Relaxed structures from a DFT study of these cases:
- Al in place of one Si atom 0.4 Å below the Sc-terminated ScSi(010) surface; axes c < a < b
- Al in place of one Si atom 2.1 Å below the Sc-terminated ScSi(010) surface; axes c < a < b
- Al in place of one Si atom 5.4 Å below the Sc-terminated ScSi(010) surface; axes c < a < b

They can include metastable forms, forms that only their symmetry keeps from distorting, and reference structures, such as a clean host or a free molecule. Many lattices were held, and may come from another functional. Learned potentials proposed many of the starting structures, and made any amorphous part.

A slab (1 Al, 24 Sc and 23 Si atoms), relaxed in rev-vdW-DF2 with the first 16 atoms held:
48
Lattice="7.9506 0 0 -3.9753 7.3165 0 0 0 26.1" pbc="T T F"
Sc 1.988 2.744 5.5
Sc 5.963 2.744 5.5
Sc -1.988 6.402 5.5
Sc 1.988 6.402 5.5
Si 0 0.915 6.062
Si 3.975 0.915 6.062
Si 0 4.573 6.062
Si 3.975 4.573 6.062
Si 0 2.744 7.682
Si 3.975 2.744 7.682
Si 0 6.402 7.682
Si 3.975 6.402 7.682
Sc 1.988 0.915 8.244
Sc 5.963 0.915 8.244
Sc -1.988 4.573 8.244
Sc 1.988 4.573 8.244
Sc -0.002 2.745 10.429
Sc 3.973 2.742 10.429
Sc -0.002 6.402 10.43
Sc 3.973 6.402 10.428
Si 1.984 0.914 10.998
Si 5.963 0.913 10.998
Si -1.992 4.574 10.998
Si 1.987 4.574 10.998
Si 1.985 2.744 12.607
Si 5.96 2.744 12.607
Si -1.994 6.402 12.61
Si 1.989 6.402 12.611
Sc -0.002 0.918 13.187
Sc 3.973 0.913 13.174
Sc -0.003 4.574 13.174
Sc 3.973 4.57 13.188
Sc 1.984 2.744 15.358
Sc 5.959 2.744 15.358
Sc -1.987 6.403 15.371
Sc 1.98 6.403 15.371
Si 3.971 0.919 15.919
Si -0.004 4.569 15.919
Si -0.004 0.895 15.963
Si 3.972 4.594 15.964
Si -0.004 2.716 17.584
Si 3.972 2.772 17.583
Si -0.004 6.402 17.574
Al 3.971 6.403 17.742
Sc 2.037 0.951 18.017
Sc 5.906 0.952 18.017
Sc -1.938 4.537 18.017
Sc 1.93 4.537 18.017

A slab (1 Al, 24 Sc and 23 Si atoms), relaxed in rev-vdW-DF2 with the first 16 atoms held:
48
Lattice="7.9506 0 0 -3.9753 7.3165 0 0 0 26.1" pbc="T T F"
Sc 1.988 2.744 5.5
Sc 5.963 2.744 5.5
Sc -1.988 6.402 5.5
Sc 1.988 6.402 5.5
Si 0 0.915 6.062
Si 3.975 0.915 6.062
Si 0 4.573 6.062
Si 3.975 4.573 6.062
Si 0 2.744 7.682
Si 3.975 2.744 7.682
Si 0 6.402 7.682
Si 3.975 6.402 7.682
Sc 1.988 0.915 8.244
Sc 5.963 0.915 8.244
Sc -1.988 4.573 8.244
Sc 1.988 4.573 8.244
Sc -0.002 2.739 10.428
Sc 3.973 2.745 10.429
Sc -0.002 6.407 10.428
Sc 3.973 6.401 10.429
Si 1.986 0.915 10.999
Si 5.961 0.915 10.999
Si -1.983 4.573 10.999
Si 1.978 4.573 10.999
Si 1.978 2.742 12.611
Si 5.967 2.742 12.611
Si -1.983 6.403 12.611
Si 1.979 6.403 12.611
Sc 3.973 4.573 13.133
Sc -0.003 0.902 13.192
Sc 3.973 0.927 13.192
Sc -0.003 4.573 13.187
Sc 1.942 2.71 15.379
Sc 5.999 2.71 15.379
Sc -1.952 6.436 15.379
Sc 1.942 6.437 15.379
Al 3.97 4.573 15.941
Si -0.005 0.88 15.954
Si 3.97 0.95 15.954
Si -0.005 4.573 15.957
Si -0.005 2.737 17.613
Si 3.97 2.736 17.649
Si -0.005 6.409 17.614
Si 3.97 6.41 17.649
Sc 1.982 0.915 18.041
Sc 5.958 0.915 18.04
Sc -1.977 4.573 18.043
Sc 1.967 4.573 18.044

A slab (1 Al, 24 Sc and 23 Si atoms), relaxed in rev-vdW-DF2 with the first 16 atoms held:
48
Lattice="7.9506 0 0 -3.9753 7.3165 0 0 0 26.1" pbc="T T F"
Sc 1.988 2.744 5.5
Sc 5.963 2.744 5.5
Sc -1.988 6.402 5.5
Sc 1.988 6.402 5.5
Si 0 0.915 6.062
Si 3.975 0.915 6.062
Si 0 4.573 6.062
Si 3.975 4.573 6.062
Si 0 2.744 7.682
Si 3.975 2.744 7.682
Si 0 6.402 7.682
Si 3.975 6.402 7.682
Sc 1.988 0.915 8.244
Sc 5.963 0.915 8.244
Sc -1.988 4.573 8.244
Sc 1.988 4.573 8.244
Sc -0.012 2.744 10.429
Sc 3.983 2.744 10.43
Sc -0.002 6.402 10.424
Sc 3.973 6.402 10.424
Si 1.986 0.916 11.003
Si 5.96 0.912 11.01
Si -1.99 4.575 11.01
Si 1.986 4.571 11.003
Si 5.96 2.744 12.616
Si -1.99 6.424 12.607
Si 1.985 6.379 12.606
Al 1.984 2.744 12.661
Sc -0.04 0.88 13.205
Sc 4.01 0.881 13.205
Sc -0.04 4.607 13.205
Sc 4.01 4.607 13.205
Sc 5.959 2.743 15.4
Sc -1.992 6.41 15.39
Sc 1.984 6.393 15.39
Sc 1.983 2.743 15.462
Si -0.011 0.912 15.963
Si 3.977 0.911 15.963
Si -0.01 4.574 15.963
Si 3.977 4.574 15.964
Si -0.013 2.743 17.639
Si 3.979 2.743 17.639
Si -0.005 6.402 17.635
Si 3.971 6.402 17.635
Sc 1.983 0.915 18.035
Sc 5.958 0.909 18.038
Sc -1.992 4.578 18.038
Sc 1.983 4.572 18.035
